Relaxed structures from a DFT study of Si3H8 adsorbed on Co/Si-terminated CoSi(100)

They can include metastable forms and reference structures, such as a clean host or a free molecule. Learned potentials proposed many of the starting structures, and made any amorphous part.

A slab (Co48H8Si51), relaxed in rev-vdW-DF2 with the first 48 atoms held:
107
Lattice="12.4992 0 0 -3.1248 9.3744 0 0 0 25" pbc="T T F"
Co 0 2.219 6
Co 6.25 2.219 6
Co 3.125 5.344 6
Co 9.374 5.344 6
Co 0 8.469 6
Co 6.25 8.469 6
Si 0.983 0 6.055
Si 7.232 0 6.055
Si 4.107 3.125 6.055
Si 10.357 3.125 6.055
Si 0.983 6.25 6.055
Si 7.232 6.25 6.055
Si 4.687 0.58 6.874
Si 10.937 0.58 6.874
Co 2.468 1.562 6.929
Co 8.718 1.562 6.929
Si 1.562 3.704 6.874
Si 7.812 3.704 6.874
Co -0.657 4.687 6.929
Co 5.593 4.687 6.929
Si -1.562 6.829 6.874
Si 4.687 6.829 6.874
Co 2.468 7.812 6.929
Co 8.718 7.812 6.929
Co 4.687 2.468 8.21
Co 10.937 2.468 8.21
Co 1.562 5.593 8.21
Co 7.812 5.593 8.21
Co -1.562 8.718 8.21
Co 4.687 8.718 8.21
Si 0.58 1.562 8.264
Si 6.829 1.562 8.264
Si 3.704 4.687 8.264
Si 9.954 4.687 8.264
Si 0.58 7.812 8.264
Si 6.829 7.812 8.264
Co 5.344 0 9.139
Co 11.594 0 9.139
Si 3.125 0.983 9.084
Si 9.374 0.983 9.084
Co 2.219 3.125 9.139
Co 8.469 3.125 9.139
Si 0 4.107 9.084
Si 6.25 4.107 9.084
Co -0.906 6.25 9.139
Co 5.344 6.25 9.139
Si 3.125 7.232 9.084
Si 9.374 7.232 9.084
Co 0.007 2.227 10.431
Co 6.263 2.213 10.417
Co 3.146 5.349 10.42
Co 9.38 5.339 10.42
Co 0.014 8.477 10.418
Co 6.264 8.461 10.426
Si 0.986 0.008 10.492
Si 7.236 0.003 10.489
Si 4.111 3.127 10.487
Si 10.353 3.127 10.502
Si 7.234 6.244 10.499
Si 0.991 6.253 10.479
Si 4.713 0.564 11.302
Si 10.937 0.571 11.306
Co 8.733 1.536 11.308
Si 1.58 3.695 11.297
Si 7.814 3.69 11.303
Co -0.668 4.7 11.335
Co 5.615 4.651 11.312
Si -1.557 6.823 11.306
Si 4.703 6.806 11.306
Co 2.476 7.801 11.343
Co 8.736 7.791 11.304
Co 2.456 1.568 11.359
Co 4.711 2.446 12.585
Co 10.98 2.491 12.631
Co 1.612 5.567 12.58
Co 7.865 5.612 12.628
Co -1.514 8.716 12.605
Co 4.728 8.721 12.594
Si 0.607 7.732 12.796
Si 6.85 7.795 12.846
Si 0.595 1.53 12.859
Si 6.845 1.524 12.886
Si 3.742 4.639 12.874
Si 9.979 4.672 12.869
Co 8.447 3.068 13.4
Si 0.076 4.047 13.43
Co 5.342 6.178 13.41
Si 9.445 7.204 13.446
Co 8.451 9.316 13.419
Si 3.194 0.896 13.474
Si 9.455 0.941 13.465
Si 6.335 4.04 13.469
Si 3.241 7.136 13.476
Co 2.253 9.225 13.521
Co 2.207 3.062 13.56
Co -0.869 6.156 13.572
H 5.852 0.226 14.918
H -1.258 5.606 14.93
H 2.137 3.611 15.003
Si 1.028 9.059 15.416
Si 2.656 2.013 15.539
Si -0.263 7.044 15.608
H 1.527 1.533 16.392
H 3.78 2.527 16.378
H 0.669 6.168 16.406
H -1.378 7.415 16.548
H 4.621 0.123 16.782

A slab (Co48H8Si51), relaxed in rev-vdW-DF2 with the first 48 atoms held:
107
Lattice="12.4992 0 0 -3.1248 9.3744 0 0 0 25" pbc="T T F"
Co 0 2.219 6
Co 6.25 2.219 6
Co 3.125 5.344 6
Co 9.374 5.344 6
Co 0 8.469 6
Co 6.25 8.469 6
Si 0.983 0 6.055
Si 7.232 0 6.055
Si 4.107 3.125 6.055
Si 10.357 3.125 6.055
Si 0.983 6.25 6.055
Si 7.232 6.25 6.055
Si 4.687 0.58 6.874
Si 10.937 0.58 6.874
Co 2.468 1.562 6.929
Co 8.718 1.562 6.929
Si 1.562 3.704 6.874
Si 7.812 3.704 6.874
Co -0.657 4.687 6.929
Co 5.593 4.687 6.929
Si -1.562 6.829 6.874
Si 4.687 6.829 6.874
Co 2.468 7.812 6.929
Co 8.718 7.812 6.929
Co 4.687 2.468 8.21
Co 10.937 2.468 8.21
Co 1.562 5.593 8.21
Co 7.812 5.593 8.21
Co -1.562 8.718 8.21
Co 4.687 8.718 8.21
Si 0.58 1.562 8.264
Si 6.829 1.562 8.264
Si 3.704 4.687 8.264
Si 9.954 4.687 8.264
Si 0.58 7.812 8.264
Si 6.829 7.812 8.264
Co 5.344 0 9.139
Co 11.594 0 9.139
Si 3.125 0.983 9.084
Si 9.374 0.983 9.084
Co 2.219 3.125 9.139
Co 8.469 3.125 9.139
Si 0 4.107 9.084
Si 6.25 4.107 9.084
Co -0.906 6.25 9.139
Co 5.344 6.25 9.139
Si 3.125 7.232 9.084
Si 9.374 7.232 9.084
Co 0.019 2.225 10.418
Co 6.264 2.212 10.418
Co 3.137 5.335 10.42
Co 9.381 5.338 10.417
Co 0.016 8.478 10.425
Co 6.258 8.479 10.432
Si 0.99 0.005 10.492
Si 7.234 0.005 10.505
Si 4.112 3.122 10.491
Si 10.364 3.127 10.492
Si 0.981 6.252 10.491
Si 7.229 6.251 10.483
Si 4.707 0.562 11.299
Si 10.951 0.568 11.298
Si 1.587 3.688 11.3
Si 7.817 3.693 11.313
Co 5.602 4.665 11.298
Si -1.553 6.824 11.302
Si 4.683 6.817 11.306
Co 2.481 7.776 11.308
Co 8.723 7.79 11.293
Co 2.48 1.556 11.354
Co 8.727 1.571 11.355
Co -0.66 4.685 11.352
Co 4.754 2.484 12.611
Co 11.008 2.468 12.607
Co 1.586 5.567 12.592
Co 7.836 5.604 12.6
Co -1.524 8.709 12.603
Co 4.727 8.73 12.624
Si 9.94 4.666 12.795
Si 0.619 1.503 12.855
Si 6.873 1.539 12.882
Si 3.718 4.662 12.852
Si 0.611 7.756 12.898
Si 6.851 7.784 12.854
Si 6.315 4.082 13.443
Co 5.316 6.192 13.421
Si 9.421 7.197 13.434
Co 2.215 9.312 13.397
Co 8.46 9.309 13.416
Si 3.248 0.88 13.459
Si 9.49 0.908 13.466
Co 2.263 2.994 13.537
Si 0.082 4.023 13.483
Co -0.946 6.176 13.531
Si 3.198 7.174 13.468
Co 8.522 3.022 13.566
H 7.982 2.652 14.935
H 2.807 2.849 14.985
H -0.747 6.658 14.971
Si -1.103 4.924 15.415
Si 1.275 3.474 15.521
Si 9.393 3.627 15.618
H 1.815 4.612 16.325
H 0.775 2.374 16.401
H 8.5 4.526 16.433
H 9.809 2.514 16.539
H -0.587 5.319 16.774

A slab (Co48H8Si51), relaxed in rev-vdW-DF2 with the first 48 atoms held:
107
Lattice="12.4992 0 0 -3.1248 9.3744 0 0 0 25" pbc="T T F"
Co 0 2.219 6
Co 6.25 2.219 6
Co 3.125 5.344 6
Co 9.374 5.344 6
Co 0 8.469 6
Co 6.25 8.469 6
Si 0.983 0 6.055
Si 7.232 0 6.055
Si 4.107 3.125 6.055
Si 10.357 3.125 6.055
Si 0.983 6.25 6.055
Si 7.232 6.25 6.055
Si 4.687 0.58 6.874
Si 10.937 0.58 6.874
Co 2.468 1.562 6.929
Co 8.718 1.562 6.929
Si 1.562 3.704 6.874
Si 7.812 3.704 6.874
Co -0.657 4.687 6.929
Co 5.593 4.687 6.929
Si -1.562 6.829 6.874
Si 4.687 6.829 6.874
Co 2.468 7.812 6.929
Co 8.718 7.812 6.929
Co 4.687 2.468 8.21
Co 10.937 2.468 8.21
Co 1.562 5.593 8.21
Co 7.812 5.593 8.21
Co -1.562 8.718 8.21
Co 4.687 8.718 8.21
Si 0.58 1.562 8.264
Si 6.829 1.562 8.264
Si 3.704 4.687 8.264
Si 9.954 4.687 8.264
Si 0.58 7.812 8.264
Si 6.829 7.812 8.264
Co 5.344 0 9.139
Co 11.594 0 9.139
Si 3.125 0.983 9.084
Si 9.374 0.983 9.084
Co 2.219 3.125 9.139
Co 8.469 3.125 9.139
Si 0 4.107 9.084
Si 6.25 4.107 9.084
Co -0.906 6.25 9.139
Co 5.344 6.25 9.139
Si 3.125 7.232 9.084
Si 9.374 7.232 9.084
Co 0.026 2.227 10.42
Co 6.26 2.216 10.421
Co 3.135 5.334 10.423
Co 9.384 5.355 10.425
Co 0.016 8.464 10.416
Co 6.251 8.468 10.423
Si 0.988 0.005 10.486
Si 7.227 0.002 10.502
Si 4.112 3.115 10.5
Si 10.366 3.135 10.477
Si 0.982 6.253 10.493
Si 7.234 6.252 10.49
Si 4.694 0.564 11.307
Si 10.946 0.571 11.286
Co 2.496 1.527 11.312
Co 8.715 1.563 11.334
Si 1.582 3.687 11.301
Si 7.83 3.694 11.316
Co 5.615 4.656 11.308
Si -1.542 6.821 11.306
Si 4.684 6.81 11.303
Co 2.48 7.782 11.311
Co 8.707 7.825 11.347
Co -0.658 4.689 11.354
Co 10.98 2.445 12.565
Co 4.752 2.487 12.631
Co 1.601 5.601 12.6
Co 7.855 5.613 12.617
Co -1.532 8.703 12.584
Co 4.722 8.722 12.622
Si 9.964 4.643 12.812
Si 3.725 4.669 12.844
Si 6.838 7.778 12.823
Si 0.618 1.516 12.854
Si 6.867 1.541 12.891
Si 0.59 7.769 12.901
Co 2.217 3.058 13.408
Si 6.356 4.064 13.45
Co 5.334 6.179 13.412
Co 2.2 9.314 13.402
Si 3.219 0.923 13.473
Si 9.436 0.889 13.451
Si 0.12 4.027 13.459
Si 3.206 7.18 13.469
Si 9.433 7.184 13.459
Co 8.443 9.336 13.548
Co 8.555 2.999 13.551
Co -0.928 6.13 13.562
H 8.796 8.325 14.701
H 8.131 3.207 14.996
H -0.597 6.661 14.951
Si 11.383 1.145 15.524
Si 9.888 3.044 15.487
Si -1.5 5.206 15.622
H 0.23 1.696 15.932
H 9.926 6.024 16.298
H 10.904 0.29 16.667
H -0.421 5.015 16.652
H 9.208 2.962 16.841

A slab (Co48H8Si51), relaxed in rev-vdW-DF2 with the first 48 atoms held:
107
Lattice="12.4992 0 0 -3.1248 9.3744 0 0 0 25" pbc="T T F"
Co 0 2.219 6
Co 6.25 2.219 6
Co 3.125 5.344 6
Co 9.374 5.344 6
Co 0 8.469 6
Co 6.25 8.469 6
Si 0.983 0 6.055
Si 7.232 0 6.055
Si 4.107 3.125 6.055
Si 10.357 3.125 6.055
Si 0.983 6.25 6.055
Si 7.232 6.25 6.055
Si 4.687 0.58 6.874
Si 10.937 0.58 6.874
Co 2.468 1.562 6.929
Co 8.718 1.562 6.929
Si 1.562 3.704 6.874
Si 7.812 3.704 6.874
Co -0.657 4.687 6.929
Co 5.593 4.687 6.929
Si -1.562 6.829 6.874
Si 4.687 6.829 6.874
Co 2.468 7.812 6.929
Co 8.718 7.812 6.929
Co 4.687 2.468 8.21
Co 10.937 2.468 8.21
Co 1.562 5.593 8.21
Co 7.812 5.593 8.21
Co -1.562 8.718 8.21
Co 4.687 8.718 8.21
Si 0.58 1.562 8.264
Si 6.829 1.562 8.264
Si 3.704 4.687 8.264
Si 9.954 4.687 8.264
Si 0.58 7.812 8.264
Si 6.829 7.812 8.264
Co 5.344 0 9.139
Co 11.594 0 9.139
Si 3.125 0.983 9.084
Si 9.374 0.983 9.084
Co 2.219 3.125 9.139
Co 8.469 3.125 9.139
Si 0 4.107 9.084
Si 6.25 4.107 9.084
Co -0.906 6.25 9.139
Co 5.344 6.25 9.139
Si 3.125 7.232 9.084
Si 9.374 7.232 9.084
Co 0.008 2.219 10.423
Co 6.265 2.209 10.416
Co 9.379 5.342 10.418
Co 3.139 5.351 10.44
Co 0.009 8.477 10.429
Co 6.264 8.458 10.416
Si 0.984 0.007 10.487
Si 7.235 0.005 10.487
Si 4.114 3.129 10.489
Si 10.353 3.128 10.491
Si 7.235 6.244 10.494
Si 0.992 6.261 10.497
Si 4.713 0.57 11.301
Si 10.935 0.56 11.3
Co 8.735 1.538 11.303
Co 2.459 1.584 11.338
Si 1.569 3.707 11.295
Si 7.822 3.684 11.304
Co 5.63 4.646 11.305
Co -0.66 4.685 11.309
Si -1.556 6.817 11.309
Si 4.706 6.814 11.298
Co 8.741 7.784 11.302
Co 2.475 7.809 11.386
Co 4.728 2.438 12.593
Co 10.966 2.472 12.606
Co 1.635 5.56 12.646
Co 7.869 5.609 12.616
Co -1.532 8.741 12.615
Co 4.77 8.757 12.584
Si 0.591 1.52 12.827
Si 0.567 7.817 12.772
Si 6.871 7.798 12.839
Si 6.852 1.52 12.904
Si 3.798 4.596 12.854
Si 9.982 4.672 12.869
Si 3.172 0.938 13.443
Co 8.455 3.065 13.404
Si 0.02 3.99 13.404
Co 5.365 6.181 13.385
Co 8.462 9.31 13.416
Si 9.466 0.939 13.476
Si 6.353 4.045 13.477
Co -0.854 6.152 13.53
Si 9.461 7.191 13.453
Si 3.356 7.254 13.501
Co 2.181 3.055 13.573
Co 2.189 9.276 13.583
H 2.27 5.979 14.07
H 2.465 2.305 14.886
H 5.615 0.445 14.985
Si 0.793 6.072 15.045
H -1.045 6.317 15.056
Si 1.661 8.305 15.602
Si 1.794 3.961 15.673
H 0.496 8.963 16.293
H 3.065 4.34 16.385
H 0.954 3.187 16.646
H 2.709 8.092 16.654
